Computed properties of Ag4Ge2S4TeSe (Cm)

This crystal was modelled from Ag2GeS2Se (Cmc21; itself a constructed crystal) by replacing 50% of the Se by Te in an ordered pattern.

How was it computed?
We optimised the atoms and lattice with plane-wave HSE06 in our DFT code, keeping the symmetry. We then ran G0W0@HSE06 (VASP) on the result.

Computing times, on virtual CPUs of a shared AMD EPYC server
Method | k-points | One run
HSE06 (our DFT code) | 3×3×3 | 68 s on 2 CPUs
r2SCAN (our DFT code) | 4×4×4 | 2 min on 1 CPU
r2SCAN+D3(BJ)-ATM (our DFT code) | 4×4×4 | 52 s on 1 CPU
v2-sregTM (VASP) | 4×4×4 | not given
B1WC (VASP) | 2×2×2 | not given
G0W0@HSE06 (VASP) | 2×2×2 | not given
evGW0@r2SCAN (VASP) | 2×2×2 | not given
One run is the wall time to compute the 12-atom cell from scratch, at fixed geometry with those k-points, plus any analysis of its bands, orbitals and charges, which differs between methods. Semilocal runs correct the energies, forces and stresses of HSE06 (our DFT code) for a coarse k-mesh, and a single run's time leaves them out.

The G0W0@HSE06 gap is rough, as its basis and k-mesh aren't fully converged. Spin-orbit coupling is left out of the properties listed below, though the crystal holds Te. The formation energy's elemental references include the S8 molecule. The HSE06 k-mesh is coarse, which can put its gap about 0.05 eV off.

Where are the atoms?
The crystal is monoclinic (Cm). Its primitive cell in fractional coordinates:
a, b, c = 7.032, 7.032, 6.809 Å; α, β, γ = 89.31°, 90.69°, 61.79°
S 0.9661 0.3439 0.372
S 0.0289 0.6628 0.8732
S 0.6561 0.0339 0.372
S 0.3372 0.9711 0.8732
Ge 0.6684 0.3316 0.443
Ge 0.3214 0.6786 0.96
Te 0.6581 0.3419 0.8313
Se 0.349 0.651 0.3228
Ag 0.035 0.3177 0.0049
Ag 0.9806 0.683 0.4988
Ag 0.6823 0.965 0.0049
Ag 0.317 0.0194 0.4988

What does the calculation predict?
Method | Band gap (eV) | Formation energy (eV/atom) | Volume per atom (Å³)
HSE06 | 1.45 | −0.276 | 24.72
G0W0@HSE06 | 1.67 | n/a | n/a

In HSE06 the gap is direct. The self-consistent evGW0@r2SCAN in the program VASP gives a band gap of 1.45 eV. PBEsol in our DFT code disagrees on the band gap, giving 0.32 eV. Local-orbital PBEsol in the program SIESTA disagrees on the band gap, giving 0.33 eV.

What is known of its stability?
At 0 K, HSE06 finds no imaginary vibration at the zone centre. Its HSE06 energy of mixing from Ag2GeS2Se and Ag2GeS2Te in the Cmc21 structure is +3 meV/atom.